Relaxed structures: Fm-3m Co2FeAl(110) on Pn-3m SiC2N4(110)

3 cells of Co2FeAl(110) on 1 of SiC2N4(110), with [1-1-2] along [001]; the film is strained by −4.0% and −4.0% in the plane and +4.3% along its normal. The learned potential PET-MAD placed the film on the substrate, for up to three pairs of terminations. DFT then relaxed up to 6 Å on each side of the interface, with the rest of the substrate held and the rest of the film rigid, and the same atoms of each slab alone.

The slab of Pn-3m SiC2N4(110) alone (16 C, 32 N and 8 Si atoms), relaxed in r2SCAN+rVV10:
56
Lattice="6.6394 0 0 0 9.3895 0 0 0 30.72" pbc="T T F"
N 1.834 4.974 6.608
C 1.459 5.056 7.725
N 1.134 5.14 8.95
N 4.663 1.501 9.831
C 5.068 2.673 9.946
N 5.552 3.739 10.017
N 5.458 6.465 9.969
Si 6.593 5.148 10.053
C 4.733 7.362 10.184
N 3.877 8.237 10.428
Si 3.689 0.442 10.582
N 2.428 1.003 11.483
N 0.524 5.235 11.644
C 1.696 0.453 12.307
C 1.457 4.982 12.369
N 0.966 0 13.115
N 2.354 4.695 13.115
Si 0 0 14.481
N 5.674 1.366 14.481
C 4.98 2.347 14.481
N 4.286 3.329 14.481
Si 3.32 4.695 14.481
N 4.286 6.061 14.481
C 4.98 7.042 14.481
N 5.674 8.024 14.481
N 0.966 0 15.847
N 2.354 4.695 15.847
C 1.66 0 16.828
C 1.66 4.695 16.828
N 2.354 0 17.81
N 0.966 4.695 17.81
Si 3.32 0 19.176
N 4.286 1.366 19.176
C 4.98 2.347 19.176
N 5.674 3.329 19.176
Si 0 4.695 19.176
N 5.674 6.061 19.176
C 4.98 7.042 19.176
N 4.286 8.024 19.176
N 2.342 0.01 20.547
N 0.948 4.702 20.56
C 1.855 4.673 21.342
C 1.547 8.903 21.299
N 2.775 4.707 22.123
N 0.742 8.402 22.057
N 4.874 2.989 22.912
N 5.239 0.594 23.003
C 5.059 1.792 22.979
Si 3.607 4.017 23.412
Si 6.556 8.98 23.423
C 5.12 6.478 24.037
N 1.076 0.783 24.125
C 1.765 1.808 24.094
N 2.45 2.837 24.121
N 4.447 5.447 24.074
N 5.8 7.508 24.059

The strained slab of Fm-3m Co2FeAl(110) alone (18 Al, 36 Co and 18 Fe atoms), relaxed in r2SCAN+rVV10:
72
Lattice="6.6394 0 0 0 9.3895 0 0 0 24" pbc="T T F"
Al 0.155 1.742 6.801
Al 2.369 4.872 6.801
Al 4.582 8.002 6.801
Fe 2.369 0.177 6.989
Co 4.581 0.963 6.959
Co 2.369 2.521 6.959
Fe 4.582 3.307 6.989
Co 0.155 4.093 6.959
Co 4.582 5.651 6.959
Fe 0.155 6.437 6.989
Co 2.368 7.223 6.959
Co 0.156 8.781 6.959
Fe 5.688 0.177 8.949
Fe 1.262 3.307 8.949
Fe 3.475 6.437 8.949
Co 1.253 0.966 8.953
Al 3.475 1.742 8.986
Co 5.698 2.518 8.953
Co 3.466 4.096 8.953
Al 5.688 4.872 8.986
Co 1.272 5.648 8.953
Co 5.679 7.226 8.953
Al 1.262 8.002 8.986
Co 3.485 8.778 8.953
Fe 2.369 0.177 11.002
Co 4.581 0.96 11.002
Al 0.156 1.742 11.006
Co 2.37 2.524 11.003
Fe 4.582 3.307 11.002
Co 0.155 4.09 11.002
Al 2.369 4.872 11.006
Co 4.583 5.654 11.003
Fe 0.156 6.437 11.002
Co 2.368 7.22 11.002
Al 4.582 8.002 11.006
Co 0.157 8.783 11.003
Fe 5.688 0.177 13.041
Co 1.262 0.959 13.041
Al 3.475 1.742 13.041
Co 5.688 2.524 13.041
Fe 1.262 3.307 13.041
Co 3.475 4.089 13.041
Al 5.688 4.872 13.041
Co 1.262 5.654 13.041
Fe 3.475 6.436 13.041
Co 5.688 7.219 13.041
Al 1.262 8.001 13.041
Co 3.475 8.784 13.041
Fe 2.369 0.177 15.123
Co 4.582 0.959 15.123
Al 0.156 1.742 15.123
Co 2.369 2.524 15.123
Fe 4.582 3.307 15.123
Co 0.156 4.089 15.123
Al 2.369 4.872 15.123
Co 4.582 5.654 15.123
Fe 0.156 6.436 15.123
Co 2.369 7.219 15.123
Al 4.582 8.001 15.123
Co 0.156 8.784 15.123
Fe 5.688 0.177 17.205
Co 1.262 0.959 17.205
Al 3.475 1.742 17.205
Co 5.688 2.524 17.205
Fe 1.262 3.307 17.205
Co 3.475 4.089 17.205
Al 5.688 4.872 17.205
Co 1.262 5.654 17.205
Fe 3.475 6.436 17.205
Co 5.688 7.219 17.205
Al 1.262 8.001 17.205
Co 3.475 8.784 17.205
